Relaxed structures: Cmcm Hf3AlN(001) on Fm-3m KH(100)

7 cells of Hf3AlN(001) on 8 of KH(100), with [010] along [010]; the film is strained by −0.7% and −2.5% in the plane and +1.5% along its normal. The learned potential PET-MAD placed the film on the substrate, for up to three pairs of terminations. DFT then relaxed up to 6 Å on each side of the interface, with the rest of the substrate held and the rest of the film rigid, and the same atoms of each slab alone.

The interface (21 Al, 56 H, 63 Hf, 56 K and 21 N atoms), relaxed in r2SCAN+rVV10:
217
Lattice="-7.9528 7.9528 0 -3.9764 -11.9292 0 0 0 44.8" pbc="T T F"
K -3.977 -7.953 6.679
H -5.97 -5.966 6.726
H -1.994 -5.966 6.726
K -7.953 -3.977 6.679
K -3.977 -3.977 6.679
H -9.946 -1.99 6.726
H -5.97 -1.99 6.726
H -1.994 -1.99 6.726
K -7.953 0 6.679
K -3.977 0 6.679
K 0 0 6.679
H -5.97 1.987 6.726
H -1.993 1.987 6.726
K -7.953 3.976 6.679
K -3.977 3.976 6.679
H -5.97 5.963 6.726
H -3.978 -11.925 9.49
K -5.955 -9.933 9.493
H -7.954 -7.949 9.49
H -3.978 -7.949 9.49
K -9.932 -5.957 9.493
K -5.955 -5.957 9.493
H -7.954 -3.973 9.49
H -3.978 -3.973 9.49
K -9.932 -1.98 9.493
K -5.955 -1.98 9.493
K -1.979 -1.98 9.493
H -7.954 0.004 9.49
H -3.978 0.004 9.49
K -9.932 1.996 9.493
K -5.955 1.996 9.493
H -7.954 3.98 9.49
K -3.976 -7.953 12.3
H -5.965 -5.965 12.3
H -1.988 -5.965 12.3
K -7.953 -3.976 12.3
K -3.976 -3.976 12.3
H -9.941 -1.988 12.3
H -5.965 -1.988 12.3
H -1.988 -1.988 12.3
K -7.953 0 12.3
K -3.976 0 12.3
K 0 0 12.3
H -5.965 1.988 12.3
H -1.988 1.988 12.3
K -7.953 3.976 12.3
K -3.976 3.976 12.3
H -5.965 5.965 12.3
H -3.976 -7.953 15.112
K -5.965 -5.965 15.112
K -1.988 -5.965 15.112
H -7.953 -3.976 15.112
H -3.976 -3.976 15.112
K -9.941 -1.988 15.112
K -5.965 -1.988 15.112
K -1.988 -1.988 15.112
H -7.953 0 15.112
H -3.976 0 15.112
H 0 0 15.112
K -5.965 1.988 15.112
K -1.988 1.988 15.112
H -7.953 3.976 15.112
H -3.976 3.976 15.112
K -5.965 5.965 15.112
K -3.976 -7.953 17.923
H -5.965 -5.965 17.923
H -1.988 -5.965 17.923
K -7.953 -3.976 17.923
K -3.976 -3.976 17.923
H -9.941 -1.988 17.923
H -5.965 -1.988 17.923
H -1.988 -1.988 17.923
K -7.953 0 17.923
K -3.976 0 17.923
K 0 0 17.923
H -5.965 1.988 17.923
H -1.988 1.988 17.923
K -7.953 3.976 17.923
K -3.976 3.976 17.923
H -5.965 5.965 17.923
K -2.03 -1.947 20.543
K -6.004 2.025 20.64
H -7.967 3.999 20.553
H -3.967 -8.014 20.736
K -9.97 -5.892 20.677
K -2.056 -5.939 20.666
H -7.969 0.056 20.736
H -4.05 0.082 20.681
H -3.979 -11.791 20.82
K -5.931 -6.046 20.762
H -7.886 -4.002 20.76
H -4.106 -3.965 20.815
K -9.843 -2.017 20.787
K -6.026 -1.921 20.79
K -2.053 2.054 20.755
H -4.036 4.005 20.753
H -2.074 -1.878 22.993
K -8.304 4.289 23.271
K -3.732 -0.138 23.457
K -3.736 -8.339 23.602
K -7.495 -4.329 23.65
K -4.065 -3.624 23.972
K -0.287 0.085 23.956
K -7.817 0.716 24.039
K -4.756 3.82 24.058
H -6.366 -9.106 24.315
H -6.806 -1.648 24.319
H -4.682 -6.14 24.445
H -9.701 -3.351 24.435
H -5.327 1.321 24.526
H -9.598 -5.797 25.85
H -2.181 -6.323 25.856
Hf -6.392 -8.92 26.411
Hf -4.189 -6.575 26.422
Hf -9.339 -3.788 26.425
Hf -7.003 -1.585 26.411
Hf -4.789 0.794 26.46
Hf -1.852 -4.384 26.579
Hf -7.562 5.813 26.578
N -11.479 -3.95 26.744
N -6.915 0.569 26.748
N -6.332 -6.786 26.758
N -4.022 -4.444 26.753
N -1.761 -2.235 26.78
N -9.136 -1.643 26.759
N -4.571 2.918 26.752
Hf -3.378 -9.724 27.208
Hf -6.204 -4.596 27.223
Hf -1.683 -0.072 27.241
Hf -8.47 -6.875 27.264
Hf -3.925 -2.318 27.25
Hf -9.052 0.497 27.257
Hf -6.777 2.775 27.258
Al -5.523 -9.83 29.042
Al -3.258 -7.571 29.046
Al -6.098 -2.445 29.047
Hf -6.013 -7.041 29.079
Hf -3.753 -4.784 29.087
Al -8.358 -4.712 29.052
Hf -11.147 -4.219 29.084
Hf -1.477 -2.518 29.106
Hf -8.888 -1.956 29.078
Al -3.821 -0.174 29.066
Hf -6.587 0.335 29.079
Al -8.924 2.649 29.077
Hf -4.33 2.589 29.078
Al -6.647 4.927 29.077
Hf -8.531 -6.821 30.948
Hf -9.104 0.56 30.95
Hf -3.426 -9.661 30.955
Hf -6.263 -4.546 30.954
Hf -3.994 -2.276 30.952
Hf -1.72 -0.001 30.953
Hf -6.831 2.836 30.962
N -6.369 -6.719 31.308
N -4.097 -4.447 31.308
N -11.481 -3.879 31.308
N -1.824 -2.175 31.308
N -9.209 -1.606 31.308
N -6.937 0.666 31.308
N -4.665 2.938 31.308
Hf -6.472 -8.887 31.65
Hf -4.2 -6.615 31.65
Hf -1.927 -4.343 31.65
Hf -9.312 -3.775 31.65
Hf -7.04 -1.503 31.65
Hf -4.768 0.769 31.65
Hf -7.608 5.882 31.65
Al -4.349 -8.736 33.534
Hf -6.668 -6.416 33.544
Al -9.462 -5.896 33.534
Hf -4.395 -4.144 33.544
Hf -11.78 -3.575 33.544
Al -7.19 -3.624 33.534
Hf -2.123 -1.871 33.544
Al -4.917 -1.351 33.534
Hf -9.508 -1.303 33.544
Al -2.645 0.921 33.534
Hf -7.236 0.969 33.544
Al -10.03 1.489 33.534
Hf -4.963 3.241 33.544
Al -7.758 3.761 33.534
Hf -6.461 -8.899 35.434
Hf -4.189 -6.626 35.434
Hf -1.917 -4.354 35.434
Hf -9.302 -3.786 35.434
Hf -7.029 -1.514 35.434
Hf -4.757 0.758 35.434
Hf -7.597 5.871 35.434
N -6.359 -6.728 35.745
N -4.087 -4.455 35.745
N -11.471 -3.887 35.745
N -1.814 -2.183 35.745
N -9.199 -1.615 35.745
N -6.927 0.657 35.745
N -4.655 2.929 35.745
Hf -3.422 -9.662 36.13
Hf -8.534 -6.822 36.13
Hf -6.262 -4.55 36.13
Hf -3.99 -2.278 36.13
Hf -1.718 -0.005 36.13
Hf -9.103 0.563 36.13
Hf -6.83 2.835 36.13
Hf -6.033 -7.054 37.904
Hf -3.76 -4.782 37.904
Hf -11.145 -4.214 37.904
Hf -1.488 -2.51 37.904
Hf -8.873 -1.942 37.904
Hf -6.601 0.331 37.904
Hf -4.329 2.603 37.904
Al -5.475 -9.884 38.15
Al -3.202 -7.611 38.15
Al -8.315 -4.771 38.15
Al -6.043 -2.499 38.15
Al -3.77 -0.227 38.15
Al -8.883 2.614 38.15
Al -6.611 4.886 38.15

The strained slab of Cmcm Hf3AlN(001) alone (21 Al, 63 Hf and 21 N atoms), relaxed in r2SCAN+rVV10:
105
Lattice="-7.9528 7.9528 0 -3.9764 -11.9292 0 0 0 25.6" pbc="T T F"
Hf -6.453 -8.894 6.996
Hf -4.181 -6.622 6.996
Hf -1.909 -4.35 6.996
Hf -9.294 -3.782 6.996
Hf -7.021 -1.509 6.996
Hf -4.749 0.763 6.996
Hf -7.589 5.875 6.996
N -6.339 -6.743 7.17
N -4.066 -4.471 7.17
N -11.451 -3.903 7.17
N -1.794 -2.199 7.17
N -9.179 -1.631 7.17
N -6.907 0.642 7.17
N -4.634 2.914 7.17
Hf -3.407 -9.68 7.625
Hf -8.52 -6.84 7.625
Hf -6.247 -4.568 7.625
Hf -3.975 -2.296 7.625
Hf -1.703 -0.023 7.625
Hf -9.088 0.545 7.625
Hf -6.815 2.817 7.625
Al -5.533 -9.822 9.5
Al -3.261 -7.55 9.5
Hf -6.053 -7.028 9.516
Hf -3.781 -4.756 9.516
Al -8.373 -4.709 9.5
Hf -11.166 -4.188 9.516
Hf -1.509 -2.484 9.516
Al -6.101 -2.437 9.5
Hf -8.893 -1.916 9.516
Al -3.829 -0.165 9.5
Hf -6.621 0.356 9.516
Hf -4.349 2.628 9.516
Al -8.941 2.675 9.5
Al -6.669 4.948 9.5
Hf -3.442 -9.64 11.405
Hf -8.555 -6.8 11.405
Hf -6.283 -4.527 11.405
Hf -4.01 -2.255 11.405
Hf -1.738 0.017 11.405
Hf -9.123 0.585 11.405
Hf -6.851 2.858 11.405
N -6.388 -6.698 11.749
N -4.116 -4.426 11.749
N -11.501 -3.858 11.749
N -1.844 -2.154 11.749
N -9.228 -1.586 11.749
N -6.956 0.686 11.749
N -4.684 2.959 11.749
Hf -6.491 -8.867 12.091
Hf -4.219 -6.595 12.091
Hf -1.947 -4.322 12.091
Hf -9.331 -3.754 12.091
Hf -7.059 -1.482 12.091
Hf -4.787 0.79 12.091
Hf -7.627 5.903 12.091
Hf -3.847 -11.507 13.985
Al -4.369 -8.715 13.975
Hf -6.687 -6.395 13.985
Al -9.481 -5.875 13.975
Hf -4.415 -4.123 13.985
Al -7.209 -3.603 13.975
Hf -2.142 -1.851 13.985
Hf -9.527 -1.282 13.985
Al -4.937 -1.331 13.975
Al -2.664 0.942 13.975
Hf -7.255 0.99 13.985
Al -10.049 1.51 13.975
Hf -4.983 3.262 13.985
Al -7.777 3.782 13.975
Hf -6.48 -8.878 15.875
Hf -4.208 -6.606 15.875
Hf -1.936 -4.333 15.875
Hf -9.321 -3.765 15.875
Hf -7.048 -1.493 15.875
Hf -4.776 0.779 15.875
Hf -7.616 5.892 15.875
N -6.378 -6.707 16.186
N -4.106 -4.434 16.186
N -11.491 -3.867 16.186
N -1.834 -2.162 16.186
N -9.218 -1.594 16.186
N -6.946 0.678 16.186
N -4.674 2.95 16.186
Hf -3.441 -9.642 16.571
Hf -8.554 -6.801 16.571
Hf -6.282 -4.529 16.571
Hf -4.009 -2.257 16.571
Hf -1.737 0.015 16.571
Hf -9.122 0.583 16.571
Hf -6.849 2.856 16.571
Hf -6.052 -7.033 18.345
Hf -3.78 -4.761 18.345
Hf -11.164 -4.193 18.345
Hf -1.507 -2.489 18.345
Hf -8.892 -1.921 18.345
Hf -6.62 0.351 18.345
Hf -4.348 2.624 18.345
Al -5.494 -9.863 18.591
Al -3.222 -7.591 18.591
Al -8.334 -4.75 18.591
Al -6.062 -2.478 18.591
Al -3.79 -0.206 18.591
Al -8.902 2.634 18.591
Al -6.63 4.906 18.591

The interface (21 Al, 56 H, 63 Hf, 56 K and 21 N atoms), relaxed in r2SCAN+rVV10:
217
Lattice="-7.9528 7.9528 0 -3.9764 -11.9292 0 0 0 46.08" pbc="T T F"
K -3.977 -7.953 7.133
K -7.953 -3.977 7.133
K -3.977 -3.977 7.133
K -7.953 0 7.133
K -3.977 0 7.133
K 0 0 7.133
K -7.953 3.976 7.133
K -3.977 3.976 7.133
H -5.97 -5.966 7.179
H -1.994 -5.966 7.179
H -9.946 -1.99 7.179
H -5.97 -1.99 7.179
H -1.994 -1.99 7.179
H -5.97 1.987 7.179
H -1.993 1.987 7.179
H -5.97 5.963 7.179
H -3.978 -11.925 9.943
K -5.955 -9.933 9.946
H -7.954 -7.949 9.943
H -3.978 -7.949 9.943
K -9.932 -5.957 9.946
K -5.955 -5.957 9.946
H -7.954 -3.973 9.943
H -3.978 -3.973 9.943
K -9.932 -1.98 9.946
K -5.955 -1.98 9.946
K -1.979 -1.98 9.946
H -7.954 0.004 9.943
H -3.978 0.004 9.943
K -9.932 1.996 9.946
K -5.955 1.996 9.946
H -7.954 3.98 9.943
K -3.976 -7.953 12.753
H -5.965 -5.965 12.753
H -1.988 -5.965 12.753
K -7.953 -3.976 12.753
K -3.976 -3.976 12.753
H -9.941 -1.988 12.753
H -5.965 -1.988 12.753
H -1.988 -1.988 12.753
K -7.953 0 12.753
K -3.976 0 12.753
K 0 0 12.753
H -5.965 1.988 12.753
H -1.988 1.988 12.753
K -7.953 3.976 12.753
K -3.976 3.976 12.753
H -5.965 5.965 12.753
H -3.976 -7.953 15.565
K -5.965 -5.965 15.565
K -1.988 -5.965 15.565
H -7.953 -3.976 15.565
H -3.976 -3.976 15.565
K -9.941 -1.988 15.565
K -5.965 -1.988 15.565
K -1.988 -1.988 15.565
H -7.953 0 15.565
H -3.976 0 15.565
H 0 0 15.565
K -5.965 1.988 15.565
K -1.988 1.988 15.565
H -7.953 3.976 15.565
H -3.976 3.976 15.565
K -5.965 5.965 15.565
K -3.976 -7.953 18.377
H -5.965 -5.965 18.377
H -1.988 -5.965 18.377
K -7.953 -3.976 18.377
K -3.976 -3.976 18.377
H -9.941 -1.988 18.377
H -5.965 -1.988 18.377
H -1.988 -1.988 18.377
K -7.953 0 18.377
K -3.976 0 18.377
K 0 0 18.377
H -5.965 1.988 18.377
H -1.988 1.988 18.377
K -7.953 3.976 18.377
K -3.976 3.976 18.377
H -5.965 5.965 18.377
K -5.969 -5.967 21.118
K -9.943 -1.958 21.089
K -2.009 -1.988 21.098
K -5.955 2.001 21.125
K -5.948 -9.954 21.167
H -7.919 -7.977 21.206
H -3.977 -7.941 21.189
K -9.91 -5.992 21.17
H -11.899 -4.002 21.204
H -7.971 -3.963 21.223
H -3.978 -3.991 21.219
K -5.96 -1.994 21.177
H -7.933 0.004 21.222
H -3.982 0.004 21.212
K -9.934 1.988 21.176
H -7.957 3.996 21.225
H -5.873 -9.964 23.721
H -9.79 -6.093 23.741
H -5.924 -2.009 23.738
H -9.949 1.942 23.733
K -11.892 -3.978 24.074
K -7.773 -8.044 24.224
K -4.02 -4.059 24.208
K -7.902 0.045 24.196
K -7.999 -4 24.348
K -7.903 4.043 24.365
K -3.967 -7.81 24.519
K -4.126 -0.033 24.502
H -6.159 -5.302 25.469
H -6.774 2.111 25.498
H -2.893 -1.734 26.178
H -10.288 -1.18 26.176
Al -3.191 -5.816 27.421
Al -6.203 -0.875 27.417
Al -6.683 6.597 27.366
Al -5.62 -8.264 27.456
Hf -6.056 -5.437 27.494
Al -8.337 -3.059 27.526
Al -3.764 1.544 27.459
Hf -6.594 1.984 27.5
Al -8.978 4.251 27.525
Hf -3.748 -2.999 27.594
Hf -11.122 -2.478 27.587
Hf -1.587 -0.909 27.586
Hf -9.018 -0.328 27.595
Hf -4.382 4.281 27.659
Hf -3.49 -7.965 29.389
Hf -8.568 -5.158 29.389
Hf -6.285 -2.907 29.429
Hf -4.06 -0.587 29.397
Hf -1.742 1.643 29.433
Hf -9.122 2.207 29.437
Hf -6.874 4.496 29.391
N -3.551 -10.172 29.764
N -6.388 -5.065 29.767
N -4.121 -2.78 29.761
N -1.852 -0.518 29.765
N -9.246 0.049 29.762
N -6.961 2.317 29.771
N -4.683 4.586 29.782
Hf -6.491 -7.21 30.101
Hf -4.223 -4.954 30.078
Hf -1.959 -2.671 30.116
Hf -9.349 -2.109 30.119
Hf -7.07 0.153 30.078
Hf -4.812 2.419 30.101
Hf -7.627 7.534 30.065
Hf -3.871 -9.864 31.992
Al -4.375 -7.075 31.99
Al -2.111 -4.802 31.994
Hf -6.704 -4.745 32.003
Al -9.492 -4.239 31.987
Hf -4.435 -2.481 31.992
Al -7.221 -1.962 31.993
Hf -2.16 -0.201 31.994
Al -4.952 0.303 31.991
Hf -9.542 0.363 31.994
Hf -7.279 2.635 32.004
Al -2.68 2.584 31.994
Hf -5.001 4.905 31.992
Al -7.787 5.421 31.986
Hf -6.49 -7.24 33.897
Hf -4.218 -4.967 33.897
Hf -1.946 -2.695 33.897
Hf -9.33 -2.127 33.897
Hf -7.058 0.145 33.897
Hf -4.786 2.417 33.897
Hf -7.626 7.53 33.897
N -3.546 -10.184 34.239
N -6.386 -5.071 34.239
N -4.114 -2.799 34.239
N -1.842 -0.527 34.239
N -9.227 0.042 34.239
N -6.955 2.314 34.239
N -4.682 4.586 34.239
Hf -3.445 -8.008 34.561
Hf -8.557 -5.168 34.561
Hf -6.285 -2.896 34.561
Hf -4.013 -0.624 34.561
Hf -1.741 1.649 34.561
Hf -9.125 2.217 34.561
Hf -6.853 4.489 34.561
Al -5.537 -8.186 36.484
Al -3.265 -5.914 36.484
Hf -6.088 -5.368 36.474
Al -8.377 -3.074 36.484
Hf -3.816 -3.095 36.474
Hf -11.2 -2.527 36.474
Al -6.105 -0.801 36.484
Hf -1.543 -0.823 36.474
Hf -8.928 -0.255 36.474
Al -3.833 1.471 36.484
Hf -6.656 2.017 36.474
Al -8.945 4.311 36.484
Hf -4.383 4.289 36.474
Al -6.673 6.584 36.484
Hf -3.424 -8.029 38.397
Hf -8.537 -5.189 38.397
Hf -6.265 -2.917 38.397
Hf -3.992 -0.644 38.397
Hf -1.72 1.628 38.397
Hf -9.105 2.196 38.397
Hf -6.833 4.468 38.397
N -3.508 -10.219 38.834
N -6.348 -5.106 38.834
N -4.076 -2.834 38.834
N -1.804 -0.561 38.834
N -9.188 0.006 38.834
N -6.916 2.279 38.834
N -4.644 4.551 38.834
Hf -6.474 -7.254 38.977
Hf -4.202 -4.982 38.977
Hf -1.93 -2.709 38.977
Hf -9.315 -2.141 38.977
Hf -7.042 0.131 38.977
Hf -4.77 2.403 38.977
Hf -7.61 7.516 38.977

The strained slab of Cmcm Hf3AlN(001) alone (21 Al, 63 Hf and 21 N atoms), relaxed in r2SCAN+rVV10:
105
Lattice="-7.9528 7.9528 0 -3.9764 -11.9292 0 0 0 25.6" pbc="T T F"
Al -5.565 -8.167 7.021
Al -3.293 -5.896 7.02
Al -8.405 -3.055 7.021
Al -6.133 -0.783 7.02
Al -3.86 1.49 7.02
Al -8.972 4.33 7.02
Al -6.701 6.602 7.021
Hf -6.1 -5.36 7.251
Hf -3.828 -3.089 7.251
Hf -11.213 -2.52 7.251
Hf -1.556 -0.816 7.251
Hf -8.941 -0.248 7.251
Hf -6.668 2.024 7.251
Hf -4.396 4.296 7.251
Hf -3.49 -7.973 9.021
Hf -8.602 -5.133 9.021
Hf -6.33 -2.86 9.021
Hf -4.058 -0.588 9.02
Hf -1.786 1.684 9.021
Hf -9.171 2.252 9.02
Hf -6.898 4.524 9.021
N -3.572 -10.159 9.397
N -6.412 -5.046 9.397
N -4.14 -2.774 9.397
N -1.868 -0.502 9.397
N -9.252 0.067 9.397
N -6.98 2.339 9.397
N -4.708 4.611 9.397
Hf -6.517 -7.211 9.734
Hf -4.245 -4.939 9.734
Hf -1.973 -2.667 9.734
Hf -9.357 -2.099 9.733
Hf -7.085 0.174 9.734
Hf -4.813 2.446 9.733
Hf -7.653 7.558 9.733
Hf -3.894 -9.836 11.616
Al -4.402 -7.056 11.616
Al -2.13 -4.784 11.616
Hf -6.734 -4.723 11.616
Al -9.515 -4.216 11.616
Hf -4.462 -2.451 11.616
Al -7.242 -1.944 11.616
Hf -2.19 -0.179 11.616
Al -4.97 0.329 11.616
Hf -9.575 0.389 11.616
Al -2.698 2.601 11.616
Hf -7.302 2.662 11.616
Hf -5.03 4.934 11.616
Al -7.811 5.441 11.616
Hf -6.52 -7.212 13.516
Hf -4.247 -4.94 13.516
Hf -1.975 -2.668 13.516
Hf -9.36 -2.1 13.516
Hf -7.088 0.172 13.516
Hf -4.816 2.445 13.516
Hf -7.656 7.557 13.516
N -3.576 -10.156 13.859
N -6.416 -5.044 13.859
N -4.144 -2.771 13.859
N -1.872 -0.499 13.859
N -9.256 0.069 13.859
N -6.984 2.341 13.859
N -4.712 4.613 13.859
Hf -3.474 -7.981 14.181
Hf -8.587 -5.141 14.181
Hf -6.315 -2.869 14.181
Hf -4.042 -0.596 14.181
Hf -1.77 1.676 14.181
Hf -9.155 2.244 14.181
Hf -6.883 4.516 14.181
Al -5.567 -8.159 16.103
Al -3.294 -5.886 16.103
Hf -6.117 -5.34 16.093
Hf -3.845 -3.068 16.093
Al -8.407 -3.046 16.103
Hf -11.23 -2.5 16.093
Al -6.135 -0.774 16.103
Hf -1.573 -0.796 16.093
Hf -8.958 -0.228 16.093
Al -3.862 1.498 16.103
Hf -6.685 2.044 16.093
Al -8.975 4.338 16.103
Hf -4.413 4.317 16.093
Al -6.703 6.611 16.103
Hf -3.454 -8.002 18.016
Hf -8.566 -5.162 18.016
Hf -6.294 -2.889 18.016
Hf -4.022 -0.617 18.016
Hf -1.75 1.655 18.016
Hf -9.134 2.223 18.016
Hf -6.862 4.495 18.016
N -3.537 -10.191 18.454
N -6.378 -5.079 18.454
N -4.105 -2.806 18.454
N -1.833 -0.534 18.454
N -9.218 0.034 18.454
N -6.946 2.306 18.454
N -4.673 4.578 18.454
Hf -6.504 -7.227 18.596
Hf -4.232 -4.954 18.596
Hf -1.959 -2.682 18.596
Hf -9.344 -2.114 18.596
Hf -7.072 0.158 18.596
Hf -4.8 2.43 18.596
Hf -7.64 7.543 18.596
